Relaxed structures from a DFT study of Si3H8 adsorbed on Ni/Si-terminated NiSi(111) precovered with 1.9 (Cp) per nm²

They can include metastable forms and reference structures, such as a clean host or a free molecule. Learned potentials proposed many of the starting structures, and made any amorphous part.

A slab (C15H23Ni56Si67), relaxed in rev-vdW-DF2 with the first 68 atoms held:
161
Lattice="12.7812 0 0 -2.3901 12.0786 0 0 0 27.5" pbc="T T F"
Si 12.391 1.375 6
Si 5.402 4.395 6
Si 11.195 7.415 6
Si 4.207 10.434 6
Ni 7.761 0.351 6.214
Ni 0.773 3.371 6.214
Ni 6.566 6.391 6.214
Ni -0.422 9.41 6.214
Si 2.795 2.331 6.349
Si 8.588 5.351 6.349
Si 1.6 8.37 6.349
Si 7.393 11.39 6.349
Si 8.068 2.721 6.425
Si 1.08 5.741 6.425
Si 6.873 8.76 6.425
Si -0.115 11.78 6.425
Ni 10.09 1.681 6.56
Ni 3.102 4.701 6.56
Ni 8.895 7.721 6.56
Ni 1.907 10.74 6.56
Si 5.46 0.657 6.774
Si 11.253 3.677 6.774
Si 4.265 6.697 6.774
Si 10.058 9.716 6.774
Ni 4.741 2.824 7.511
Ni 10.534 5.844 7.511
Ni 3.546 8.863 7.511
Ni 9.339 11.883 7.511
Ni 1.213 1.257 7.78
Ni 7.007 4.277 7.78
Ni 0.018 7.296 7.78
Ni 5.811 10.316 7.78
Si 7.483 0.404 8.517
Si 0.494 3.424 8.517
Si 6.288 6.443 8.517
Si -0.701 9.463 8.517
Ni 8.646 2.4 8.731
Ni 1.658 5.42 8.731
Ni 7.451 8.439 8.731
Ni 0.463 11.459 8.731
Si 10.668 1.36 8.866
Si 3.16 1.75 8.942
Si 3.68 4.379 8.866
Si 8.953 4.77 8.942
Si 9.473 7.399 8.866
Si 1.965 7.789 8.942
Si 2.485 10.419 8.866
Si 7.758 10.809 8.942
Ni 5.182 0.71 9.077
Ni 10.975 3.73 9.077
Ni 3.987 6.749 9.077
Ni 9.78 9.769 9.077
Si 6.345 2.706 9.291
Si -0.643 5.725 9.291
Si 5.15 8.745 9.291
Si -1.838 11.765 9.291
Ni -0.167 1.853 10.028
Ni 5.627 4.873 10.028
Ni -1.362 7.892 10.028
Ni 4.432 10.912 10.028
Ni 9.087 0.286 10.296
Ni 2.099 3.305 10.296
Ni 7.892 6.325 10.296
Ni 0.903 9.345 10.296
Si 8.368 2.453 11.033
Si 1.38 5.472 11.033
Si 7.173 8.492 11.033
Si 0.185 11.512 11.033
Ni 3.733 1.455 11.269
Ni 9.529 4.468 11.252
Ni 2.534 7.487 11.269
Ni 8.35 10.515 11.267
Si 5.747 0.378 11.406
Si 11.025 0.801 11.413
Si 11.538 3.406 11.392
Si 4.062 3.786 11.41
Si 4.56 6.434 11.376
Si 10.379 9.442 11.391
Si 2.866 9.833 11.44
Si 9.855 6.807 11.46
Ni 6.083 2.721 11.568
Ni -0.904 5.747 11.584
Ni 4.891 8.768 11.581
Ni -2.128 11.795 11.555
Si 6.071 10.774 11.726
Si 1.46 1.7 11.84
Si 7.261 4.745 11.813
Si 0.248 7.767 11.85
Ni 7.641 0.886 12.598
Ni 0.669 3.888 12.61
Ni 6.463 6.929 12.616
Ni -0.462 9.94 12.577
Ni 9.909 2.334 12.802
Ni 2.948 5.328 12.761
Ni 8.761 8.402 12.787
Ni 1.79 11.417 12.802
Ni 11.473 0.389 13.605
Ni 4.611 3.4 13.615
Si 9.252 4.434 13.641
Si 2.285 7.367 13.647
Si 3.431 1.376 13.666
Ni 10.44 6.478 13.69
Ni 3.461 9.398 13.672
Si 7.956 10.423 13.654
Si 11.829 2.695 13.923
Si 4.837 5.744 13.928
Si 10.661 8.912 13.941
Ni 5.672 10.72 13.872
Si -1.72 11.422 13.919
Si 6.786 2.53 13.985
Ni 6.917 4.757 14.034
Si -0.188 5.535 14.037
Ni 1.094 1.598 14.082
Si 5.621 8.521 14.081
Si 1.281 9.712 14.125
Si 3.667 11.737 14.06
Si 9.274 0.646 14.242
Si 2.395 3.66 14.188
Si 8.205 6.746 14.203
Ni -0.073 7.822 14.215
H -0.279 7.279 15.644
C 7.093 1.704 15.723
C 12.003 3.352 15.73
C 0.172 4.58 15.731
C 6.167 0.463 15.846
C 5.045 6.359 15.751
C 5.983 7.599 15.774
H 0.965 10.297 15.754
C 1.609 3.99 15.908
C 7.43 7.033 15.937
C 8.528 1.142 15.971
H 5.165 0.703 16.234
C 0.062 2.205 16.224
C 5.916 5.207 16.177
Si 0.211 8.885 16.232
C 1.381 2.555 16.318
H 11.051 3.512 16.258
C 7.231 5.578 16.28
H 4.111 6.478 16.318
H 12.426 1.243 16.521
H 9.188 1.872 16.469
H 6.855 2.435 16.517
H 5.511 4.233 16.451
H 2.24 4.572 16.598
H 8.036 4.938 16.648
H -0.058 5.257 16.574
H 8.056 7.597 16.644
H 5.739 8.273 16.615
H 2.172 1.913 16.71
C 4.583 11.594 16.686
C 5.875 11.97 16.761
H 9.852 9.23 16.915
H 4.173 10.672 17.103
H 3.268 8.523 17.218
H -1.675 11.293 17.278
H 6.668 11.403 17.256
Si -1.634 9.804 17.389
Si 1.9 8.224 17.737
H 1.8 6.751 17.989
H -1.465 9.458 18.839
H 1.723 8.935 19.041

A slab (C15H23Ni56Si67), relaxed in rev-vdW-DF2 with the first 68 atoms held:
161
Lattice="12.7812 0 0 -2.3901 12.0786 0 0 0 27.5" pbc="T T F"
Si 12.391 1.375 6
Si 5.402 4.395 6
Si 11.195 7.415 6
Si 4.207 10.434 6
Ni 7.761 0.351 6.214
Ni 0.773 3.371 6.214
Ni 6.566 6.391 6.214
Ni -0.422 9.41 6.214
Si 2.795 2.331 6.349
Si 8.588 5.351 6.349
Si 1.6 8.37 6.349
Si 7.393 11.39 6.349
Si 8.068 2.721 6.425
Si 1.08 5.741 6.425
Si 6.873 8.76 6.425
Si -0.115 11.78 6.425
Ni 10.09 1.681 6.56
Ni 3.102 4.701 6.56
Ni 8.895 7.721 6.56
Ni 1.907 10.74 6.56
Si 5.46 0.657 6.774
Si 11.253 3.677 6.774
Si 4.265 6.697 6.774
Si 10.058 9.716 6.774
Ni 4.741 2.824 7.511
Ni 10.534 5.844 7.511
Ni 3.546 8.863 7.511
Ni 9.339 11.883 7.511
Ni 1.213 1.257 7.78
Ni 7.007 4.277 7.78
Ni 0.018 7.296 7.78
Ni 5.811 10.316 7.78
Si 7.483 0.404 8.517
Si 0.494 3.424 8.517
Si 6.288 6.443 8.517
Si -0.701 9.463 8.517
Ni 8.646 2.4 8.731
Ni 1.658 5.42 8.731
Ni 7.451 8.439 8.731
Ni 0.463 11.459 8.731
Si 10.668 1.36 8.866
Si 3.16 1.75 8.942
Si 3.68 4.379 8.866
Si 8.953 4.77 8.942
Si 9.473 7.399 8.866
Si 1.965 7.789 8.942
Si 2.485 10.419 8.866
Si 7.758 10.809 8.942
Ni 5.182 0.71 9.077
Ni 10.975 3.73 9.077
Ni 3.987 6.749 9.077
Ni 9.78 9.769 9.077
Si 6.345 2.706 9.291
Si -0.643 5.725 9.291
Si 5.15 8.745 9.291
Si -1.838 11.765 9.291
Ni -0.167 1.853 10.028
Ni 5.627 4.873 10.028
Ni -1.362 7.892 10.028
Ni 4.432 10.912 10.028
Ni 9.087 0.286 10.296
Ni 2.099 3.305 10.296
Ni 7.892 6.325 10.296
Ni 0.903 9.345 10.296
Si 8.368 2.453 11.033
Si 1.38 5.472 11.033
Si 7.173 8.492 11.033
Si 0.185 11.512 11.033
Ni 3.734 1.445 11.251
Ni 9.513 4.467 11.285
Ni 2.554 7.489 11.255
Ni 8.342 10.517 11.26
Si 5.738 0.374 11.415
Si 11.045 0.768 11.423
Si 11.533 3.404 11.387
Si 4.588 6.425 11.393
Si 9.86 6.81 11.428
Si 10.348 9.436 11.407
Si 2.84 9.857 11.438
Si 4.061 3.788 11.455
Ni 6.081 2.722 11.586
Ni -0.896 5.739 11.57
Ni 4.865 8.778 11.576
Ni -2.103 11.783 11.572
Si 0.276 7.754 11.725
Si 1.469 1.722 11.814
Si 6.07 10.758 11.756
Si 7.22 4.757 11.852
Ni 7.653 0.863 12.6
Ni 0.668 3.902 12.611
Ni 6.518 6.926 12.606
Ni -0.54 9.944 12.598
Ni 9.914 2.279 12.794
Ni 2.958 5.385 12.785
Ni 8.776 8.393 12.791
Ni 1.737 11.408 12.828
Ni 11.569 0.37 13.627
Si 3.458 1.421 13.641
Ni 10.481 6.348 13.639
Si 2.171 7.417 13.645
Ni 3.283 9.468 13.648
Ni 4.646 3.48 13.677
Si 9.25 4.332 13.66
Si 8.007 10.418 13.663
Si 11.813 2.721 13.928
Si 4.839 5.908 13.949
Ni -0.113 7.697 13.873
Ni 5.67 10.618 13.914
Ni 1.11 1.729 14.034
Si 6.833 2.564 13.978
Si 5.227 8.391 13.965
Si 10.654 8.696 14.043
Si -1.419 11.581 13.982
Si 3.662 11.744 14.009
Si -0.137 5.497 14.078
Si 8.32 6.679 14.112
Si 9.325 0.571 14.226
Si 2.414 3.713 14.196
Ni 6.89 4.847 14.226
Si 1.081 9.715 14.256
C 7.135 1.672 15.695
C 12.021 3.35 15.749
H 6.542 4.411 15.684
H 8.28 7.165 15.737
C -1.127 10.747 15.718
C 6.18 0.454 15.791
C 0.205 4.57 15.774
C 10.736 9.499 15.827
C 8.555 1.072 15.942
C 1.639 3.972 15.93
C 0.31 10.194 15.981
H 5.187 0.709 16.192
C 0.088 2.177 16.163
Si 7.331 5.861 16.229
H 9.727 9.733 16.202
C 1.414 2.516 16.252
H 11.087 3.489 16.313
H 2.95 6.912 16.35
H 12.444 1.211 16.44
H 9.224 1.769 16.474
H 6.908 2.398 16.499
H 0.961 10.927 16.487
H -1.379 11.473 16.513
H 2.204 1.86 16.623
H -0.022 5.25 16.613
C 4.572 11.528 16.586
H 2.267 4.505 16.654
C -1.245 8.556 16.678
C 5.874 11.872 16.676
C 0.044 8.942 16.769
H 6.215 8.695 17.045
H 4.139 10.6 16.966
H 8.421 5.271 17.075
H 11.124 7.634 17.092
H 6.652 11.267 17.149
H 0.831 8.387 17.282
Si 5.965 7.297 17.515
Si 3.66 6.911 17.665
H 3.422 5.604 18.352
H 3.073 7.992 18.521
H 6.513 7.199 18.913

A slab (C15H23Ni56Si67), relaxed in rev-vdW-DF2 with the first 68 atoms held:
161
Lattice="12.7812 0 0 -2.3901 12.0786 0 0 0 27.5" pbc="T T F"
Si 12.391 1.375 6
Si 5.402 4.395 6
Si 11.195 7.415 6
Si 4.207 10.434 6
Ni 7.761 0.351 6.214
Ni 0.773 3.371 6.214
Ni 6.566 6.391 6.214
Ni -0.422 9.41 6.214
Si 2.795 2.331 6.349
Si 8.588 5.351 6.349
Si 1.6 8.37 6.349
Si 7.393 11.39 6.349
Si 8.068 2.721 6.425
Si 1.08 5.741 6.425
Si 6.873 8.76 6.425
Si -0.115 11.78 6.425
Ni 10.09 1.681 6.56
Ni 3.102 4.701 6.56
Ni 8.895 7.721 6.56
Ni 1.907 10.74 6.56
Si 5.46 0.657 6.774
Si 11.253 3.677 6.774
Si 4.265 6.697 6.774
Si 10.058 9.716 6.774
Ni 4.741 2.824 7.511
Ni 10.534 5.844 7.511
Ni 3.546 8.863 7.511
Ni 9.339 11.883 7.511
Ni 1.213 1.257 7.78
Ni 7.007 4.277 7.78
Ni 0.018 7.296 7.78
Ni 5.811 10.316 7.78
Si 7.483 0.404 8.517
Si 0.494 3.424 8.517
Si 6.288 6.443 8.517
Si -0.701 9.463 8.517
Ni 8.646 2.4 8.731
Ni 1.658 5.42 8.731
Ni 7.451 8.439 8.731
Ni 0.463 11.459 8.731
Si 10.668 1.36 8.866
Si 3.16 1.75 8.942
Si 3.68 4.379 8.866
Si 8.953 4.77 8.942
Si 9.473 7.399 8.866
Si 1.965 7.789 8.942
Si 2.485 10.419 8.866
Si 7.758 10.809 8.942
Ni 5.182 0.71 9.077
Ni 10.975 3.73 9.077
Ni 3.987 6.749 9.077
Ni 9.78 9.769 9.077
Si 6.345 2.706 9.291
Si -0.643 5.725 9.291
Si 5.15 8.745 9.291
Si -1.838 11.765 9.291
Ni -0.167 1.853 10.028
Ni 5.627 4.873 10.028
Ni -1.362 7.892 10.028
Ni 4.432 10.912 10.028
Ni 9.087 0.286 10.296
Ni 2.099 3.305 10.296
Ni 7.892 6.325 10.296
Ni 0.903 9.345 10.296
Si 8.368 2.453 11.033
Si 1.38 5.472 11.033
Si 7.173 8.492 11.033
Si 0.185 11.512 11.033
Ni 9.53 4.453 11.237
Ni 3.73 1.448 11.252
Ni 2.555 7.491 11.271
Ni 8.33 10.511 11.267
Si 5.745 0.399 11.391
Si 11.051 0.761 11.41
Si 11.546 3.405 11.377
Si 4.579 6.407 11.408
Si 10.317 9.415 11.422
Si 2.842 9.861 11.409
Si 4.062 3.785 11.494
Si 9.841 6.793 11.474
Ni 4.853 8.768 11.546
Ni 6.091 2.741 11.602
Ni -0.903 5.743 11.568
Ni -2.101 11.769 11.565
Si 0.274 7.748 11.731
Si 1.461 1.722 11.817
Si 7.24 4.757 11.771
Si 6.059 10.757 11.846
Ni 6.51 6.935 12.548
Ni 7.654 0.867 12.611
Ni 0.663 3.907 12.615
Ni -0.556 9.935 12.596
Ni 9.932 2.303 12.759
Ni 2.983 5.396 12.806
Ni 1.725 11.394 12.8
Ni 8.75 8.332 12.852
Ni 11.598 0.361 13.608
Si 3.443 1.411 13.641
Si 9.213 4.317 13.645
Ni 3.286 9.453 13.6
Ni 4.644 3.45 13.733
Ni 10.428 6.366 13.694
Si 2.165 7.405 13.661
Si 8.024 10.404 13.664
Si 11.813 2.714 13.928
Ni -0.125 7.695 13.88
Si 5.248 8.382 13.89
Si 3.646 11.769 13.925
Ni 1.111 1.729 14.038
Ni 6.882 4.745 13.958
Si 4.918 5.859 14.026
Si 10.636 8.708 14.05
Si -1.397 11.579 13.992
Si 6.847 2.523 14.089
Si -0.202 5.492 14.081
Ni 5.68 10.643 14.09
Si 9.386 0.621 14.18
Si 2.402 3.73 14.201
Si 8.212 6.544 14.183
Si 1.09 9.704 14.232
C 6.227 0.322 15.74
C -1.088 10.738 15.726
C 7.193 1.541 15.756
C 12.011 3.334 15.752
C 0.171 4.574 15.772
C 10.767 9.496 15.837
C 8.625 0.935 15.91
C 1.617 4.006 15.932
H 7.007 7.849 16.029
C 0.348 10.174 15.966
C 0.103 2.181 16.175
H 9.768 9.728 16.24
C 4.675 11.234 16.2
H 5.285 0.48 16.286
C 1.42 2.551 16.274
H 11.075 3.458 16.316
C 6 11.572 16.288
H 12.48 1.207 16.453
H 4.249 10.276 16.503
H 1.006 10.893 16.483
H -1.327 11.465 16.525
H 9.267 1.494 16.608
H 2.224 1.914 16.647
H 6.977 2.209 16.607
H 2.235 4.574 16.642
H -0.068 5.249 16.612
C -1.203 8.525 16.646
H 4.664 3.463 16.662
C 0.091 8.901 16.723
H 6.786 10.924 16.678
H 3.565 6.905 16.813
H 11.165 7.596 17.043
H 0.887 8.324 17.2
Si 6.646 7.648 17.473
Si 4.615 6.505 17.806
Si 4.868 4.168 17.965
H 7.756 6.893 18.134
H 6.567 8.998 18.12
H 6.245 3.862 18.467
H 3.885 3.631 18.96
H 4.13 6.954 19.156

A slab (C15H23Ni56Si67), relaxed in rev-vdW-DF2 with the first 68 atoms held:
161
Lattice="12.7812 0 0 -2.3901 12.0786 0 0 0 27.5" pbc="T T F"
Si 12.391 1.375 6
Si 5.402 4.395 6
Si 11.195 7.415 6
Si 4.207 10.434 6
Ni 7.761 0.351 6.214
Ni 0.773 3.371 6.214
Ni 6.566 6.391 6.214
Ni -0.422 9.41 6.214
Si 2.795 2.331 6.349
Si 8.588 5.351 6.349
Si 1.6 8.37 6.349
Si 7.393 11.39 6.349
Si 8.068 2.721 6.425
Si 1.08 5.741 6.425
Si 6.873 8.76 6.425
Si -0.115 11.78 6.425
Ni 10.09 1.681 6.56
Ni 3.102 4.701 6.56
Ni 8.895 7.721 6.56
Ni 1.907 10.74 6.56
Si 5.46 0.657 6.774
Si 11.253 3.677 6.774
Si 4.265 6.697 6.774
Si 10.058 9.716 6.774
Ni 4.741 2.824 7.511
Ni 10.534 5.844 7.511
Ni 3.546 8.863 7.511
Ni 9.339 11.883 7.511
Ni 1.213 1.257 7.78
Ni 7.007 4.277 7.78
Ni 0.018 7.296 7.78
Ni 5.811 10.316 7.78
Si 7.483 0.404 8.517
Si 0.494 3.424 8.517
Si 6.288 6.443 8.517
Si -0.701 9.463 8.517
Ni 8.646 2.4 8.731
Ni 1.658 5.42 8.731
Ni 7.451 8.439 8.731
Ni 0.463 11.459 8.731
Si 10.668 1.36 8.866
Si 3.16 1.75 8.942
Si 3.68 4.379 8.866
Si 8.953 4.77 8.942
Si 9.473 7.399 8.866
Si 1.965 7.789 8.942
Si 2.485 10.419 8.866
Si 7.758 10.809 8.942
Ni 5.182 0.71 9.077
Ni 10.975 3.73 9.077
Ni 3.987 6.749 9.077
Ni 9.78 9.769 9.077
Si 6.345 2.706 9.291
Si -0.643 5.725 9.291
Si 5.15 8.745 9.291
Si -1.838 11.765 9.291
Ni -0.167 1.853 10.028
Ni 5.627 4.873 10.028
Ni -1.362 7.892 10.028
Ni 4.432 10.912 10.028
Ni 9.087 0.286 10.296
Ni 2.099 3.305 10.296
Ni 7.892 6.325 10.296
Ni 0.903 9.345 10.296
Si 8.368 2.453 11.033
Si 1.38 5.472 11.033
Si 7.173 8.492 11.033
Si 0.185 11.512 11.033
Ni 9.53 4.45 11.232
Ni 3.729 1.449 11.25
Ni 2.555 7.491 11.271
Ni 8.33 10.511 11.266
Si 5.744 0.4 11.389
Si 11.051 0.762 11.41
Si 11.547 3.406 11.376
Si 4.579 6.408 11.405
Si 10.317 9.415 11.421
Si 2.843 9.861 11.409
Si 4.062 3.785 11.495
Si 9.838 6.79 11.48
Ni 4.855 8.769 11.548
Ni 6.091 2.743 11.603
Ni -0.903 5.744 11.567
Ni -2.101 11.77 11.565
Si 0.273 7.749 11.732
Si 1.46 1.723 11.817
Si 7.24 4.76 11.775
Si 6.06 10.757 11.847
Ni 6.512 6.933 12.545
Ni 7.655 0.867 12.607
Ni 0.663 3.909 12.616
Ni -0.556 9.935 12.596
Ni 9.932 2.308 12.758
Ni 2.982 5.397 12.806
Ni 1.724 11.395 12.798
Ni 8.749 8.331 12.855
Ni 11.599 0.362 13.607
Si 3.444 1.414 13.64
Si 9.213 4.329 13.638
Ni 3.287 9.451 13.597
Ni 4.644 3.454 13.736
Ni 10.427 6.372 13.699
Si 2.166 7.405 13.661
Si 8.026 10.405 13.663
Si 11.811 2.717 13.926
Ni -0.124 7.697 13.883
Si 5.252 8.378 13.893
Si 3.646 11.767 13.917
Ni 1.109 1.731 14.039
Ni 6.885 4.748 13.962
Si 4.918 5.861 14.021
Si 10.636 8.711 14.049
Si -1.395 11.581 13.992
Si 6.846 2.525 14.085
Si -0.204 5.493 14.082
Ni 5.68 10.642 14.092
Si 9.388 0.623 14.174
Si 2.402 3.732 14.204
Si 8.208 6.557 14.219
Si 1.093 9.706 14.231
C 6.227 0.319 15.73
C 7.192 1.536 15.748
C 12.006 3.334 15.749
C -1.085 10.739 15.726
C 0.169 4.572 15.774
C 10.77 9.498 15.836
C 8.624 0.933 15.902
C 1.613 4.002 15.934
C 0.351 10.176 15.965
C 0.096 2.178 16.167
H 9.771 9.727 16.241
C 4.675 11.23 16.185
H 5.286 0.476 16.279
C 1.414 2.545 16.266
H 11.07 3.458 16.314
C 6.001 11.568 16.272
H 12.471 1.204 16.445
H 6.969 8.017 16.464
H 4.248 10.274 16.491
H 1.009 10.893 16.483
H -1.323 11.467 16.525
H 9.264 1.49 16.605
H 2.216 1.905 16.64
H 6.978 2.2 16.601
H 2.234 4.56 16.649
H -0.07 5.247 16.614
H 3.502 6.835 16.611
C -1.199 8.525 16.64
C 0.095 8.9 16.718
H 6.787 10.922 16.664
H 4.499 3.34 16.955
H 11.17 7.594 17.035
H 6.687 4.357 17.243
H 0.891 8.321 17.192
Si 4.424 6.517 17.749
Si 5.285 4.327 17.757
Si 6.309 7.915 17.807
H 5.976 9.29 18.29
H 7.293 7.322 18.767
H 3.651 6.72 19.02
H 5.323 3.864 19.183

A slab (C15H23Ni56Si67), relaxed in rev-vdW-DF2 with the first 68 atoms held:
161
Lattice="12.7812 0 0 -2.3901 12.0786 0 0 0 27.5" pbc="T T F"
Si 12.391 1.375 6
Si 5.402 4.395 6
Si 11.195 7.415 6
Si 4.207 10.434 6
Ni 7.761 0.351 6.214
Ni 0.773 3.371 6.214
Ni 6.566 6.391 6.214
Ni -0.422 9.41 6.214
Si 2.795 2.331 6.349
Si 8.588 5.351 6.349
Si 1.6 8.37 6.349
Si 7.393 11.39 6.349
Si 8.068 2.721 6.425
Si 1.08 5.741 6.425
Si 6.873 8.76 6.425
Si -0.115 11.78 6.425
Ni 10.09 1.681 6.56
Ni 3.102 4.701 6.56
Ni 8.895 7.721 6.56
Ni 1.907 10.74 6.56
Si 5.46 0.657 6.774
Si 11.253 3.677 6.774
Si 4.265 6.697 6.774
Si 10.058 9.716 6.774
Ni 4.741 2.824 7.511
Ni 10.534 5.844 7.511
Ni 3.546 8.863 7.511
Ni 9.339 11.883 7.511
Ni 1.213 1.257 7.78
Ni 7.007 4.277 7.78
Ni 0.018 7.296 7.78
Ni 5.811 10.316 7.78
Si 7.483 0.404 8.517
Si 0.494 3.424 8.517
Si 6.288 6.443 8.517
Si -0.701 9.463 8.517
Ni 8.646 2.4 8.731
Ni 1.658 5.42 8.731
Ni 7.451 8.439 8.731
Ni 0.463 11.459 8.731
Si 10.668 1.36 8.866
Si 3.16 1.75 8.942
Si 3.68 4.379 8.866
Si 8.953 4.77 8.942
Si 9.473 7.399 8.866
Si 1.965 7.789 8.942
Si 2.485 10.419 8.866
Si 7.758 10.809 8.942
Ni 5.182 0.71 9.077
Ni 10.975 3.73 9.077
Ni 3.987 6.749 9.077
Ni 9.78 9.769 9.077
Si 6.345 2.706 9.291
Si -0.643 5.725 9.291
Si 5.15 8.745 9.291
Si -1.838 11.765 9.291
Ni -0.167 1.853 10.028
Ni 5.627 4.873 10.028
Ni -1.362 7.892 10.028
Ni 4.432 10.912 10.028
Ni 9.087 0.286 10.296
Ni 2.099 3.305 10.296
Ni 7.892 6.325 10.296
Ni 0.903 9.345 10.296
Si 8.368 2.453 11.033
Si 1.38 5.472 11.033
Si 7.173 8.492 11.033
Si 0.185 11.512 11.033
Ni 9.53 4.451 11.234
Ni 3.73 1.448 11.251
Ni 2.555 7.491 11.272
Ni 8.331 10.511 11.265
Si 5.744 0.4 11.39
Si 11.051 0.762 11.41
Si 11.548 3.406 11.377
Si 4.579 6.408 11.407
Si 10.317 9.415 11.421
Si 2.843 9.861 11.408
Si 4.062 3.785 11.495
Si 9.839 6.792 11.478
Ni 4.854 8.768 11.546
Ni 6.091 2.743 11.603
Ni -0.903 5.744 11.568
Ni -2.101 11.77 11.565
Si 0.273 7.749 11.732
Si 1.46 1.722 11.817
Si 7.24 4.759 11.775
Si 6.061 10.757 11.846
Ni 6.512 6.934 12.547
Ni 7.654 0.867 12.608
Ni 0.663 3.909 12.616
Ni -0.556 9.936 12.597
Ni 9.934 2.308 12.758
Ni 2.983 5.397 12.806
Ni 1.725 11.394 12.799
Ni 8.75 8.331 12.853
Ni 11.6 0.364 13.608
Si 3.445 1.413 13.642
Si 9.214 4.325 13.641
Ni 3.287 9.45 13.596
Ni 4.645 3.453 13.735
Ni 10.428 6.37 13.697
Si 2.166 7.405 13.661
Si 8.028 10.406 13.662
Si 11.813 2.717 13.929
Ni -0.125 7.698 13.882
Si 5.252 8.38 13.889
Si 3.647 11.764 13.92
Ni 1.112 1.732 14.039
Ni 6.884 4.746 13.963
Si 4.919 5.86 14.025
Si 10.636 8.712 14.05
Si -1.394 11.582 13.992
Si 6.841 2.522 14.087
Si -0.203 5.494 14.081
Ni 5.683 10.642 14.09
Si 9.388 0.625 14.174
Si 2.403 3.733 14.204
Si 8.211 6.552 14.205
Si 1.093 9.706 14.231
C 6.231 0.31 15.734
C 7.19 1.533 15.749
C -1.084 10.74 15.727
C 12.012 3.337 15.752
C 0.171 4.578 15.773
C 10.77 9.499 15.837
C 8.625 0.938 15.902
C 1.617 4.012 15.934
C 0.352 10.175 15.965
C 0.104 2.185 16.174
H 7.067 8.06 16.237
H 9.772 9.73 16.241
C 4.687 11.226 16.19
H 5.291 0.463 16.285
C 1.421 2.557 16.275
H 11.076 3.461 16.317
C 6.01 11.574 16.276
H 12.482 1.211 16.453
H 4.267 10.267 16.496
H 1.011 10.892 16.483
H -1.322 11.467 16.526
H 9.263 1.5 16.601
H 2.225 1.919 16.647
H 6.973 2.196 16.602
H 2.239 4.576 16.644
H -0.07 5.253 16.612
C -1.2 8.526 16.643
H 3.621 6.939 16.697
C 0.094 8.9 16.719
H 6.801 10.932 16.666
H 4.496 3.421 16.956
H 11.168 7.596 17.039
H 0.89 8.321 17.194
H 6.737 4.295 17.283
Si 6.573 7.889 17.644
Si 5.329 4.352 17.777
Si 4.615 6.595 17.763
H 6.377 9.243 18.251
H 7.639 7.19 18.428
H 3.965 6.88 19.085
H 5.319 3.875 19.198
